Relaxed point defects in SrCu2GeSe4 (Ama2)

Each is one defect in a periodic cell, named by the atoms that it adds and removes. Nearby atoms may have rearranged, and its site needn't be the most stable one. Unless it was free, the lattice is the bulk crystal's, which may come from another functional.

One Se vacancy (Cu12Ge6Se23Sr6, charge +2), loosely relaxed in r2SCAN:
47
Lattice="-10.7618 0 0 0 -10.8174 0 0 -5.4087 9.8542" pbc="T T T"
Sr -5.306 -10.818 0.012
Sr -0.063 -0.011 0.009
Cu -3.951 -7.731 0.582
Cu -1.395 -7.721 0.601
Ge -8.073 -6.937 0.572
Ge -2.69 -3.802 0.688
Cu -6.773 -3.017 0.723
Cu -9.37 -3.019 0.754
Se -9.933 -8.117 1.5
Se -6.188 -8.086 1.488
Se -2.678 -9.627 1.58
Se -4.551 -2.638 1.645
Se -0.836 -2.626 1.647
Se -8.061 -1.009 1.62
Se -2.686 -5.961 1.692
Se -8.069 -4.829 1.743
Sr -5.295 -5.351 3.322
Sr -0.081 -5.353 3.327
Ge -8.082 -2.184 3.634
Cu -9.455 -8.127 3.777
Cu -6.684 -8.127 3.76
Ge -2.698 -9.277 3.922
Cu -3.992 -2.353 3.957
Cu -1.383 -2.354 3.961
Se -6.214 -13.464 4.949
Se -4.595 -8.186 4.908
Se -0.796 -8.191 4.904
Se -8.065 -6.642 4.93
Se -2.689 -4.272 4.866
Se -9.944 -13.46 4.967
Se -2.696 -11.407 5.001
Sr -0.118 -10.823 6.749
Sr -5.262 -10.816 6.75
Ge -2.692 -14.7 7.191
Cu -3.994 -7.771 7.196
Cu -1.371 -7.769 7.199
Cu -9.368 -13.954 7.273
Cu -6.778 -13.957 7.256
Ge -8.082 -7.082 7.291
Se -4.558 -13.542 8.131
Se -0.831 -13.53 8.136
Se -8.066 -11.964 8.072
Se -2.688 -9.637 8.214
Se -6.197 -8.176 8.228
Se -2.685 -6.012 8.232
Se -9.945 -8.198 8.25
Se -8.075 -4.918 8.307

One Se vacancy (Cu12Ge6Se23Sr6, charge -2), relaxed in r2SCAN:
47
Lattice="-10.7618 0 0 0 -10.8174 0 0 -5.4087 9.8542" pbc="T T T"
Ge -2.688 -3.543 0.524
Ge -8.088 -7.018 0.646
Cu -3.977 -7.682 0.698
Cu -1.394 -7.689 0.699
Cu -9.388 -3.219 0.681
Cu -6.776 -3.237 0.691
Se -2.69 -9.64 1.597
Se -9.941 -8.195 1.625
Se -6.211 -8.158 1.606
Se -2.698 -5.844 1.675
Se -4.842 -2.44 1.719
Se -0.546 -2.397 1.717
Se -8.097 -4.866 1.762
Sr -5.325 -5.308 3.318
Sr -0.071 -5.319 3.321
Ge -8.09 -12.563 3.574
Ge -2.7 -9.237 3.937
Cu -9.353 -8.491 3.987
Cu -6.789 -8.465 3.958
Cu -4.061 -2.333 3.969
Cu -1.345 -2.339 3.967
Se -0.817 -8.046 4.846
Se -2.699 -11.409 4.93
Se -8.061 -10.339 4.879
Se -4.577 -8.053 4.865
Se -8.069 -6.521 4.911
Se -2.696 -4.228 4.881
Se -9.903 -2.797 4.99
Se -6.258 -2.775 4.975
Sr -10.726 -10.879 6.487
Sr -5.402 -10.87 6.511
Ge -2.693 -14.637 7.227
Cu -3.974 -7.922 7.2
Cu -1.394 -7.883 7.183
Cu -9.337 -13.904 7.288
Cu -6.787 -13.898 7.275
Ge -8.075 -7.011 7.25
Se -2.649 -9.836 7.965
Se -4.561 -13.493 8.223
Se -0.823 -13.479 8.211
Se -8.056 -11.932 8.165
Se -9.94 -8.166 8.208
Se -6.203 -8.142 8.225
Se -2.694 -6.023 8.193
Se -8.063 -4.887 8.389
Sr -5.286 -16.198 9.837
Sr -0.088 -16.194 9.809

One Se vacancy (Cu12Ge6Se23Sr6, charge +1, atomic moments summing to 0.7 μB), loosely relaxed in r2SCAN:
47
Lattice="-10.7618 0 0 0 -10.8174 0 0 -5.4087 9.8542" pbc="T T T"
Sr -5.356 -10.816 0.041
Sr -0.017 -10.825 0.035
Cu -3.948 -7.733 0.605
Cu -1.408 -7.741 0.619
Ge -8.076 -6.896 0.557
Ge -2.692 -3.807 0.692
Cu -6.781 -2.954 0.693
Cu -9.36 -2.943 0.704
Se -9.936 -8.106 1.486
Se -6.192 -8.072 1.478
Se -2.684 -9.644 1.602
Se -4.553 -2.639 1.646
Se -0.835 -2.629 1.641
Se -2.681 -5.96 1.719
Se -8.057 -0.964 1.652
Se -8.081 -4.769 1.792
Sr -5.312 -5.296 3.375
Sr -0.065 -5.3 3.383
Ge -8.077 -2.541 3.468
Cu -6.683 -8.101 3.741
Cu -9.453 -8.115 3.752
Ge -2.696 -9.28 3.938
Cu -3.991 -2.352 3.966
Cu -1.388 -2.35 3.962
Se -4.595 -8.175 4.907
Se -0.79 -8.186 4.906
Se -8.069 -6.636 4.923
Se -2.684 -4.278 4.886
Se -9.948 -13.393 4.974
Se -6.204 -13.399 4.97
Se -2.698 -11.403 5.019
Sr -5.283 -10.853 6.724
Sr -0.097 -10.862 6.721
Ge -2.69 -14.704 7.212
Cu -9.368 -13.963 7.246
Cu -6.772 -13.962 7.247
Cu -3.99 -7.777 7.201
Cu -1.38 -7.776 7.205
Ge -8.077 -7.073 7.286
Se -8.066 -11.982 8.041
Se -4.553 -13.555 8.16
Se -0.827 -13.55 8.162
Se -2.691 -9.658 8.214
Se -9.942 -8.217 8.214
Se -6.198 -8.198 8.205
Se -2.687 -6.019 8.262
Se -8.073 -4.909 8.287

One Sr vacancy (Cu12Ge6Se24Sr5, charge -2), relaxed in r2SCAN:
47
Lattice="-10.7618 0 0 0 -10.8174 0 0 -5.4087 9.8542" pbc="T T T"
Cu -1.356 -7.868 0.591
Cu -3.976 -7.816 0.612
Cu -9.386 -2.974 0.612
Cu -6.787 -3.004 0.628
Ge -8.114 -6.987 0.676
Ge -2.664 -3.833 0.682
Se -2.693 -9.677 1.593
Se -9.941 -8.157 1.601
Se -6.214 -8.125 1.597
Se -4.565 -2.685 1.607
Se -0.825 -2.654 1.58
Se -8.069 -1.116 1.567
Se -2.706 -6.012 1.672
Se -8.056 -4.815 1.689
Sr -0.002 -5.412 3.246
Sr -5.375 -5.405 3.315
Ge -8.057 -12.419 3.885
Ge -2.72 -9.224 3.902
Cu -6.781 -8.465 3.931
Cu -9.367 -8.446 3.928
Cu -3.984 -2.366 3.924
Cu -1.393 -2.404 3.891
Se -4.574 -8.075 4.918
Se -0.844 -8.076 4.884
Se -8.071 -6.548 4.885
Se -2.682 -4.26 4.904
Se -9.919 -2.746 4.888
Se -6.204 -2.741 4.911
Se -2.697 -11.376 4.96
Se -8.063 -10.28 4.969
Sr 0.001 -10.82 6.54
Sr -5.376 -10.815 6.615
Cu -1.38 -7.758 7.232
Cu -3.976 -7.664 7.232
Ge -8.125 -6.979 7.247
Ge -2.646 -14.671 7.26
Cu -6.789 -13.974 7.254
Cu -9.378 -13.887 7.256
Se -4.559 -13.501 8.149
Se -0.837 -13.392 8.118
Se -9.923 -8.25 8.132
Se -6.213 -8.134 8.146
Se -8.041 -11.977 8.173
Se -2.714 -9.636 8.189
Se -2.644 -5.964 8.326
Se -8.125 -4.873 8.332
Sr -5.379 -5.405 9.849

One Sr vacancy (Cu12Ge6Se24Sr5, charge -1, atomic moments summing to 0.9 μB), relaxed in r2SCAN:
47
Lattice="-10.7618 0 0 0 -10.8174 0 0 -5.4087 9.8542" pbc="T T T"
Sr -5.381 -10.82 0.011
Cu -1.361 -7.873 0.591
Cu -3.957 -7.819 0.619
Cu -9.394 -2.966 0.609
Cu -6.805 -3.005 0.614
Ge -8.11 -6.98 0.673
Ge -2.666 -3.833 0.68
Se -2.676 -9.679 1.607
Se -9.944 -8.154 1.595
Se -6.204 -8.121 1.586
Se -4.575 -2.697 1.6
Se -0.829 -2.637 1.569
Se -8.08 -1.119 1.574
Se -2.705 -6.007 1.678
Se -8.056 -4.813 1.686
Sr -0.001 -5.403 3.25
Sr -5.376 -5.407 3.328
Ge -8.058 -12.417 3.889
Ge -2.716 -9.225 3.914
Cu -9.364 -8.462 3.919
Cu -6.785 -8.462 3.914
Cu -3.979 -2.368 3.913
Cu -1.395 -2.392 3.88
Se -4.578 -8.087 4.924
Se -0.833 -8.076 4.882
Se -8.076 -6.55 4.881
Se -2.678 -4.256 4.908
Se -9.928 -2.741 4.889
Se -6.2 -2.734 4.908
Se -2.7 -11.379 4.965
Se -8.052 -10.279 4.97
Sr -10.76 -10.82 6.541
Sr -5.373 -10.823 6.629
Cu -6.801 -13.972 7.245
Cu -1.386 -7.753 7.229
Cu -3.968 -7.66 7.238
Ge -8.125 -6.971 7.241
Ge -2.647 -14.679 7.26
Cu -9.376 -13.89 7.255
Se -0.832 -13.398 8.118
Se -9.929 -8.244 8.127
Se -6.211 -8.123 8.139
Se -4.564 -13.522 8.158
Se -8.045 -11.976 8.175
Se -2.71 -9.642 8.192
Se -2.637 -5.97 8.337
Se -8.129 -4.871 8.335

One Ge vacancy (Cu12Ge5Se24Sr6, charge -4), loosely relaxed in r2SCAN:
47
Lattice="-10.7618 0 0 0 -10.8174 0 0 -5.4087 9.8542" pbc="T T T"
Sr -10.698 -10.661 0.146
Sr -5.449 -10.651 0.161
Ge -2.694 -3.802 0.686
Cu -3.973 -7.808 0.762
Cu -1.41 -7.817 0.766
Cu -9.382 -3.051 0.768
Cu -6.785 -3.027 0.758
Se -9.936 -8.126 1.504
Se -6.214 -8.094 1.488
Se -8.072 -4.841 1.567
Se -4.556 -2.614 1.619
Se -0.841 -2.596 1.619
Se -8.071 -1.027 1.585
Se -2.693 -9.757 1.7
Se -2.689 -5.94 1.753
Sr -10.551 -5.526 3.036
Sr -5.591 -5.509 3.033
Cu -9.39 -8.549 3.748
Cu -6.758 -8.535 3.73
Ge -8.075 -12.419 3.912
Ge -2.7 -9.27 4.024
Cu -3.974 -2.437 3.958
Cu -1.396 -2.439 3.964
Se -8.071 -6.624 4.824
Se -8.072 -10.229 4.878
Se -4.593 -8.119 4.933
Se -0.809 -8.106 4.924
Se -2.684 -4.332 4.912
Se -9.932 -2.804 4.867
Se -6.207 -2.79 4.864
Se -2.693 -11.429 5.078
Sr -10.562 -10.828 6.682
Sr -5.582 -10.822 6.685
Ge -2.696 -14.633 7.237
Cu -9.359 -13.782 7.248
Cu -6.789 -13.783 7.239
Cu -3.979 -7.763 7.232
Cu -1.391 -7.757 7.23
Ge -8.079 -6.973 7.199
Se -8.072 -11.919 8.078
Se -4.558 -13.489 8.211
Se -0.837 -13.478 8.209
Se -2.687 -9.664 8.212
Se -9.938 -8.101 8.231
Se -6.209 -8.08 8.224
Se -8.081 -4.826 8.234
Se -2.691 -5.953 8.331

One Ge vacancy (Cu12Ge5Se24Sr6, charge -3, atomic moments summing to 0.8 μB), relaxed in r2SCAN:
47
Lattice="-10.7618 0 0 0 -10.8174 0 0 -5.4087 9.8542" pbc="T T T"
Sr -10.699 -10.655 0.143
Sr -5.436 -10.653 0.156
Ge -2.698 -3.813 0.69
Cu -9.38 -3.076 0.696
Cu -6.777 -3.075 0.685
Cu -3.985 -7.814 0.782
Cu -1.401 -7.821 0.779
Se -8.092 -4.899 1.44
Se -9.919 -8.067 1.522
Se -6.235 -8.084 1.506
Se -4.567 -2.637 1.629
Se -0.835 -2.62 1.619
Se -8.074 -1.133 1.593
Se -2.676 -9.749 1.691
Se -2.701 -5.95 1.754
Sr -10.598 -5.524 3.086
Sr -5.57 -5.53 3.065
Cu -6.748 -8.558 3.748
Cu -9.386 -8.542 3.756
Ge -8.081 -12.445 3.946
Ge -2.695 -9.274 4.016
Cu -3.983 -2.454 3.971
Cu -1.396 -2.448 3.964
Se -8.074 -6.648 4.842
Se -8.078 -10.25 4.882
Se -4.582 -8.119 4.923
Se -0.809 -8.112 4.919
Se -2.683 -4.336 4.919
Se -9.933 -2.819 4.898
Se -6.219 -2.814 4.886
Se -2.691 -11.434 5.058
Sr -10.617 -10.804 6.674
Sr -5.522 -10.8 6.669
Ge -2.694 -14.629 7.241
Cu -3.968 -7.751 7.215
Cu -1.401 -7.746 7.219
Ge -8.078 -6.938 7.208
Cu -9.356 -13.728 7.28
Cu -6.781 -13.732 7.27
Se -8.062 -11.848 8.084
Se -4.544 -13.475 8.222
Se -0.845 -13.464 8.218
Se -2.69 -9.651 8.214
Se -9.946 -8.071 8.199
Se -6.198 -8.051 8.195
Se -8.078 -4.793 8.246
Se -2.687 -5.944 8.331

One interstitial Se atom (Cu12Ge6Se25Sr6, charge -2), loosely relaxed in r2SCAN:
49
Lattice="-10.7618 0 0 0 -10.8174 0 0 -5.4087 9.8542" pbc="T T T"
Sr -10.705 -10.82 0.047
Sr -5.264 -10.827 0.177
Cu -3.939 -7.839 0.634
Cu -1.266 -7.762 0.597
Ge -8.005 -6.922 0.639
Ge -2.669 -3.909 0.596
Cu -9.359 -3.026 0.616
Cu -6.751 -3.042 0.684
Se -2.476 -9.651 1.488
Se -9.838 -8.123 1.589
Se -6.178 -8.074 1.627
Se -4.513 -2.797 1.592
Se -0.823 -2.713 1.582
Se -8.088 -1.15 1.607
Se -2.62 -6.039 1.66
Se -8.103 -4.804 1.733
Se -5.149 -10.729 3.242
Sr -5.331 -5.4 3.263
Sr -0.034 -5.479 3.377
Ge -3.058 -9.475 3.84
Cu -4.088 -12.902 3.949
Cu -1.415 -2.377 3.895
Ge -8.045 -12.402 3.97
Cu -6.7 -8.495 4.036
Cu -9.385 -8.433 3.975
Se -0.924 -8.146 4.733
Se -8.069 -6.543 4.897
Se -2.657 -4.255 4.88
Se -6.244 -2.871 4.93
Se -9.919 -2.769 4.869
Se -8.187 -10.26 5.048
Se -4.534 -7.856 4.987
Se -2.48 -11.424 5.165
Sr -5.355 -10.794 6.38
Sr -10.707 -10.792 6.662
Cu -1.387 -7.776 7.027
Ge -2.667 -14.668 7.207
Cu -9.294 -13.885 7.198
Ge -8.03 -6.99 7.236
Cu -6.749 -13.88 7.262
Cu -3.967 -7.757 7.278
Se -0.764 -13.516 8.128
Se -8.03 -11.929 8.135
Se -2.625 -9.686 8.109
Se -9.941 -8.099 8.15
Se -4.522 -13.473 8.163
Se -6.19 -8.186 8.202
Se -2.604 -5.994 8.255
Se -8.01 -4.864 8.334

One interstitial Se atom (Cu12Ge6Se25Sr6, charge -1, atomic moments summing to 0.8 μB), relaxed in r2SCAN:
49
Lattice="-10.7618 0 0 0 -10.8174 0 0 -5.4087 9.8542" pbc="T T T"
Sr -10.704 -10.808 0.016
Sr -5.284 -10.811 0.181
Cu -3.903 -7.806 0.604
Cu -1.263 -7.746 0.604
Ge -8.032 -6.937 0.634
Ge -2.647 -3.88 0.641
Cu -9.369 -3.054 0.618
Cu -6.777 -3.061 0.671
Se -2.49 -9.631 1.492
Se -9.842 -8.148 1.597
Se -6.157 -8.032 1.586
Se -4.532 -2.788 1.595
Se -0.814 -2.671 1.582
Se -8.093 -1.169 1.592
Se -2.619 -6.013 1.68
Se -8.105 -4.828 1.727
Se -5.185 -10.68 3.302
Sr -5.352 -5.4 3.271
Sr -0.015 -5.491 3.378
Cu -4.059 -12.885 3.903
Ge -2.977 -9.403 3.852
Cu -1.38 -2.391 3.892
Ge -8.064 -12.441 3.951
Cu -6.633 -8.661 3.978
Cu -9.383 -8.477 3.968
Se -0.914 -8.15 4.779
Se -8.029 -6.627 4.872
Se -2.694 -4.217 4.865
Se -6.242 -2.857 4.921
Se -9.916 -2.811 4.878
Se -8.203 -10.305 5.043
Se -4.52 -7.861 4.989
Se -2.494 -11.425 5.098
Sr -5.347 -10.804 6.445
Sr -10.735 -10.782 6.69
Cu -1.396 -7.759 7.078
Ge -2.673 -14.633 7.202
Cu -9.305 -13.891 7.21
Ge -8.025 -7.014 7.223
Cu -6.749 -13.879 7.253
Cu -3.982 -7.719 7.295
Se -0.77 -13.492 8.133
Se -8.036 -11.94 8.14
Se -9.938 -8.103 8.149
Se -4.525 -13.456 8.156
Se -2.66 -9.641 8.16
Se -6.194 -8.195 8.203
Se -2.623 -5.953 8.252
Se -8.006 -4.878 8.295

One interstitial Se atom (Cu12Ge6Se25Sr6, charge -3, atomic moments summing to 0.7 μB), loosely relaxed in r2SCAN:
49
Lattice="-10.7618 0 0 0 -10.8174 0 0 -5.4087 9.8542" pbc="T T T"
Sr -10.704 -10.838 0.041
Sr -5.295 -10.843 0.184
Cu -1.288 -7.795 0.59
Ge -8.005 -6.933 0.637
Ge -2.68 -3.936 0.593
Cu -9.373 -3.031 0.6
Cu -3.932 -7.862 0.667
Cu -6.773 -3.025 0.7
Se -2.479 -9.735 1.433
Se -8.125 -1.119 1.501
Se -9.849 -8.125 1.588
Se -4.521 -2.817 1.605
Se -0.83 -2.747 1.581
Se -6.185 -8.089 1.651
Se -2.614 -6.061 1.684
Se -8.105 -4.807 1.729
Se -5.244 -10.774 3.253
Sr -5.332 -5.415 3.291
Sr -0.012 -5.454 3.408
Ge -3.083 -9.474 3.825
Ge -7.873 -12.301 3.932
Cu -1.397 -2.396 3.904
Cu -4.093 -12.908 3.952
Cu -9.371 -8.386 3.972
Cu -6.733 -8.468 4.091
Se -0.918 -8.153 4.732
Se -9.851 -2.685 4.8
Se -8.084 -6.462 4.896
Se -2.609 -4.296 4.888
Se -4.591 -7.841 5.047
Se -6.159 -2.968 4.98
Se -8.205 -10.168 5.119
Se -2.503 -11.463 5.162
Sr -5.359 -10.79 6.371
Sr -10.726 -10.815 6.603
Cu -1.395 -7.771 7.025
Cu -9.278 -13.866 7.117
Ge -2.646 -14.663 7.206
Ge -8.038 -6.975 7.227
Cu -6.731 -13.87 7.278
Cu -3.982 -7.719 7.326
Se -0.736 -13.522 8.124
Se -8.029 -11.928 8.132
Se -2.639 -9.697 8.099
Se -9.943 -8.117 8.128
Se -4.503 -13.477 8.192
Se -6.206 -8.185 8.219
Se -2.592 -5.994 8.258
Se -8.039 -4.839 8.309

One interstitial Sr atom (Cu12Ge6Se24Sr7, charge +2), loosely relaxed in r2SCAN:
49
Lattice="-10.7618 0 0 0 -10.8174 0 0 -5.4087 9.8542" pbc="T T T"
Sr -5.339 -10.784 0.342
Cu -3.914 -7.764 0.556
Cu -1.302 -7.78 0.597
Ge -8.089 -6.965 0.557
Ge -2.607 -3.811 0.57
Cu -9.37 -3.017 0.602
Cu -6.773 -3.018 0.583
Se -6.182 -8.067 1.499
Se -4.516 -2.691 1.504
Se -8.063 -1.121 1.528
Se -2.622 -9.636 1.553
Se -9.878 -8.161 1.565
Se -2.594 -5.971 1.585
Se -8.105 -4.82 1.597
Se -0.8 -2.613 1.554
Sr -5.344 -5.385 2.765
Sr -10.73 -5.383 3.234
Cu -6.769 -8.422 3.83
Cu -3.926 -2.342 3.82
Ge -8.096 -12.39 3.861
Ge -2.613 -9.2 3.88
Cu -9.339 -8.486 3.903
Cu -1.358 -2.298 3.867
Se -6.176 -2.735 4.745
Se -4.53 -8.031 4.771
Se -0.772 -8.025 4.841
Se -8.004 -6.508 4.821
Se -2.69 -4.238 4.846
Se -9.925 -2.738 4.849
Se -2.682 -11.35 4.915
Se -8.006 -10.251 4.918
Sr -5.357 -5.386 6.373
Sr -10.726 -10.791 6.475
Sr -5.341 -10.794 6.562
Cu -6.85 -13.632 7.061
Cu -3.875 -7.955 7.095
Ge -2.582 -14.591 7.188
Cu -9.353 -13.867 7.192
Cu -1.359 -7.742 7.167
Ge -8.132 -6.997 7.175
Se -4.558 -13.546 8.103
Se -0.762 -13.436 8.138
Se -8.083 -11.861 8.084
Se -2.608 -9.712 8.108
Se -9.942 -8.143 8.144
Se -6.165 -8.054 8.103
Se -2.73 -5.971 8.194
Se -7.97 -4.808 8.2
Sr -10.731 -16.203 9.819

One interstitial Cu atom (Cu13Ge6Se24Sr6, charge +1), relaxed in r2SCAN:
49
Lattice="-10.7618 0 0 0 -10.8174 0 0 -5.4087 9.8542" pbc="T T T"
Sr -10.753 -10.765 0.006
Sr -5.439 -10.761 0.014
Cu -4.037 -7.707 0.616
Cu -1.384 -7.689 0.604
Ge -2.717 -3.903 0.615
Ge -8.105 -6.959 0.663
Cu -9.366 -2.975 0.668
Cu -6.826 -2.975 0.65
Se -9.961 -8.124 1.627
Se -6.235 -8.102 1.624
Se -4.566 -2.684 1.59
Se -0.88 -2.66 1.584
Se -8.091 -1.08 1.602
Se -2.715 -9.607 1.651
Se -2.717 -6 1.73
Se -8.106 -4.806 1.707
Cu -2.756 -11.911 2.352
Sr -10.75 -5.411 3.348
Sr -5.446 -5.412 3.358
Ge -8.107 -12.38 3.935
Ge -2.718 -9.132 4.008
Cu -9.379 -8.457 3.958
Cu -6.796 -8.462 3.955
Cu -4.064 -2.424 3.983
Cu -1.396 -2.43 3.966
Se -2.718 -11.359 4.94
Se -4.604 -8.041 4.949
Se -0.827 -8.034 4.936
Se -8.089 -6.543 4.89
Se -2.724 -4.264 4.932
Se -9.951 -2.736 4.907
Se -6.262 -2.734 4.904
Se -8.099 -10.253 5.004
Sr -5.43 -10.8 6.616
Sr 0 -10.805 6.611
Cu -9.381 -13.861 7.245
Cu -6.806 -13.862 7.243
Ge -8.102 -6.978 7.231
Ge -2.72 -14.626 7.259
Cu -3.999 -7.737 7.261
Cu -1.404 -7.745 7.258
Se -2.708 -9.677 8.145
Se -4.594 -13.467 8.175
Se -0.845 -13.456 8.163
Se -8.093 -11.944 8.172
Se -9.951 -8.143 8.2
Se -6.233 -8.12 8.189
Se -2.709 -5.948 8.321
Se -8.1 -4.84 8.285

One interstitial Ge atom (Cu12Ge7Se24Sr6, charge +2), relaxed in r2SCAN:
49
Lattice="-10.7618 0 0 0 -10.8174 0 0 -5.4087 9.8542" pbc="T T T"
Sr -10.726 -10.808 0.009
Cu -1.341 -7.597 0.587
Ge -2.59 -3.844 0.641
Cu -6.809 -3.047 0.629
Cu -3.934 -7.779 0.654
Ge -8.091 -7.01 0.658
Cu -9.368 -3.062 0.686
Se -4.544 -2.673 1.548
Se -9.961 -8.164 1.622
Se -6.204 -8.161 1.561
Se -0.8 -2.639 1.633
Se -8.044 -1.136 1.573
Se -2.747 -9.667 1.692
Se -2.686 -5.969 1.734
Se -8.046 -4.861 1.7
Ge -4.686 -11.154 3.037
Sr -5.423 -5.469 3.342
Sr -10.692 -5.399 3.329
Ge -8.084 -12.391 3.912
Cu -6.674 -8.602 3.892
Cu -9.311 -8.493 3.92
Cu -3.984 -2.539 3.911
Ge -2.621 -9.052 4.013
Cu -1.397 -2.354 3.966
Se -8.019 -6.613 4.847
Se -2.785 -11.343 4.916
Se -2.649 -4.281 4.902
Se -9.936 -2.717 4.874
Se -6.219 -2.736 4.897
Se -8.044 -10.271 4.993
Se -0.725 -8.053 4.953
Se -4.545 -8.035 4.951
Sr -10.681 -10.805 6.661
Sr -5.432 -10.786 6.76
Ge -2.679 -14.627 7.238
Cu -9.369 -13.851 7.184
Cu -6.77 -13.877 7.237
Ge -8.077 -7.009 7.187
Cu -1.345 -7.752 7.252
Cu -3.954 -7.75 7.257
Se -4.547 -13.472 8.175
Se -0.809 -13.471 8.161
Se -8.068 -11.978 8.174
Se -2.653 -9.656 8.169
Se -9.906 -8.159 8.199
Se -6.198 -8.114 8.18
Se -8.125 -4.849 8.194
Se -2.66 -5.953 8.284
Sr -5.459 -5.351 9.612

One interstitial Ge atom (Cu12Ge7Se24Sr6, charge +1, atomic moments summing to 0.6 μB), relaxed in r2SCAN:
49
Lattice="-10.7618 0 0 0 -10.8174 0 0 -5.4087 9.8542" pbc="T T T"
Sr -10.751 -10.823 0.016
Cu -1.291 -7.521 0.567
Ge -8.1 -7.007 0.649
Cu -6.793 -3.063 0.644
Cu -3.896 -7.811 0.658
Ge -2.638 -3.837 0.674
Cu -9.376 -3.094 0.688
Se -6.21 -8.163 1.524
Se -9.963 -8.176 1.618
Se -4.546 -2.671 1.571
Se -0.802 -2.65 1.625
Se -8.07 -1.174 1.596
Se -2.677 -5.989 1.738
Se -8.057 -4.873 1.713
Se -2.825 -9.707 1.779
Ge -5.038 -10.865 2.84
Sr -10.731 -5.405 3.345
Sr -5.373 -5.411 3.318
Cu -3.994 -12.949 3.901
Ge -8.074 -12.442 3.937
Cu -6.643 -8.63 3.861
Cu -9.3 -8.489 3.919
Cu -1.368 -2.338 3.943
Ge -2.617 -9.175 4.102
Se -7.996 -6.628 4.841
Se -4.52 -8.014 4.95
Se -0.728 -8.038 4.944
Se -2.71 -4.176 4.862
Se -9.921 -2.761 4.898
Se -6.199 -2.77 4.898
Se -8.047 -10.288 4.981
Se -2.549 -11.358 5.115
Sr -5.348 -10.828 6.582
Sr -10.67 -10.811 6.686
Ge -2.694 -14.632 7.207
Cu -9.359 -13.87 7.213
Cu -6.769 -13.883 7.238
Cu -1.361 -7.778 7.246
Ge -8.062 -7.042 7.189
Cu -3.965 -7.782 7.276
Se -4.545 -13.483 8.188
Se -0.81 -13.511 8.171
Se -8.06 -11.977 8.163
Se -2.65 -9.669 8.205
Se -9.911 -8.164 8.208
Se -6.207 -8.198 8.174
Se -2.652 -5.963 8.249
Se -8.114 -4.881 8.209
Sr -5.438 -5.427 9.583

Se in place of one Sr atom (Cu12Ge6Se25Sr5, charge -2), loosely relaxed in r2SCAN:
48
Lattice="-10.7618 0 0 0 -10.8174 0 0 -5.4087 9.8542" pbc="T T T"
Sr -5.162 -0.073 0.003
Cu -9.362 -2.773 0.545
Cu -1.322 -7.764 0.64
Ge -2.609 -3.661 0.634
Cu -3.929 -7.732 0.696
Ge -8.08 -7.002 0.708
Cu -6.837 -3.042 0.682
Se -9.912 -8.178 1.627
Se -6.175 -8.171 1.578
Se -4.607 -2.742 1.638
Se -7.995 -1.073 1.587
Se -2.607 -9.603 1.654
Se -2.663 -5.912 1.674
Se -8.056 -4.841 1.724
Se -0.643 -2.848 1.755
Sr -10.743 -5.464 3.335
Sr -5.351 -5.386 3.276
Ge -8.033 -12.404 3.904
Ge -2.679 -9.067 3.934
Cu -6.801 -8.461 3.9
Cu -3.986 -2.212 3.883
Cu -1.335 -2.193 3.95
Cu -9.372 -8.397 3.963
Se -2.686 -4.074 4.818
Se -4.616 -8.038 4.886
Se -8.001 -6.513 4.89
Se -9.883 -2.741 4.923
Se -6.173 -2.713 4.924
Se -2.688 -11.265 4.959
Se -8.069 -10.257 4.972
Se -0.793 -8.035 5.012
Sr -10.738 -10.836 6.552
Sr -5.425 -10.833 6.575
Ge -2.662 -14.355 7.147
Cu -4.026 -8.048 7.166
Ge -8.027 -6.967 7.244
Cu -9.304 -13.908 7.269
Cu -6.733 -13.931 7.274
Cu -1.29 -7.81 7.451
Se -2.969 -5.905 7.556
Se -9.796 -8.297 8.092
Se -4.55 -13.369 8.224
Se -0.763 -13.44 8.178
Se -8.049 -11.974 8.205
Se -2.664 -9.748 8.176
Se -6.188 -8.182 8.216
Se -8.008 -4.876 8.351
Se -1.889 -6.428 9.586

Se in place of one Sr atom (Cu12Ge6Se25Sr5, charge -4), loosely relaxed in r2SCAN:
48
Lattice="-10.7618 0 0 0 -10.8174 0 0 -5.4087 9.8542" pbc="T T T"
Ge -2.569 -3.477 0.527
Cu -9.356 -2.707 0.548
Cu -1.308 -7.62 0.707
Ge -8.078 -6.981 0.742
Cu -6.825 -3.029 0.669
Cu -3.99 -7.617 0.76
Se -2.666 -5.835 1.525
Se -2.635 -9.508 1.64
Se -6.217 -8.199 1.627
Se -4.608 -2.677 1.617
Se -7.961 -1.066 1.628
Se -9.902 -8.182 1.654
Se -8.047 -4.823 1.757
Se -0.579 -2.948 1.816
Sr -5.291 -5.447 3.205
Sr -0.087 -5.546 3.343
Ge -8.044 -12.461 3.943
Ge -2.692 -9.222 3.932
Cu -6.842 -8.486 3.933
Cu -3.98 -2.436 3.906
Cu -9.37 -8.455 3.975
Cu -1.385 -2.48 4.025
Se -2.767 -4.467 4.639
Se -4.616 -8.14 4.852
Se -8.02 -6.532 4.902
Se -2.691 -11.435 5.003
Se -8.069 -10.311 5.032
Se -0.798 -8.161 4.979
Se -9.892 -2.809 5.008
Se -6.186 -2.782 4.964
Sr -10.748 -10.89 6.668
Sr -5.387 -10.868 6.67
Ge -2.646 -13.651 6.801
Cu -3.96 -7.836 7.103
Cu -6.765 -13.914 7.326
Ge -8.023 -6.969 7.254
Cu -9.306 -13.906 7.373
Cu -1.315 -7.728 7.383
Se -2.815 -5.75 7.412
Se -2.717 -9.706 8.095
Se -9.827 -8.26 8.098
Se -8.033 -11.908 8.244
Se -6.158 -8.164 8.192
Se -0.684 -13.417 8.319
Se -4.646 -13.379 8.357
Se -7.993 -4.893 8.392
Se -1.976 -6.451 9.548
Sr -5.026 -5.418 9.695
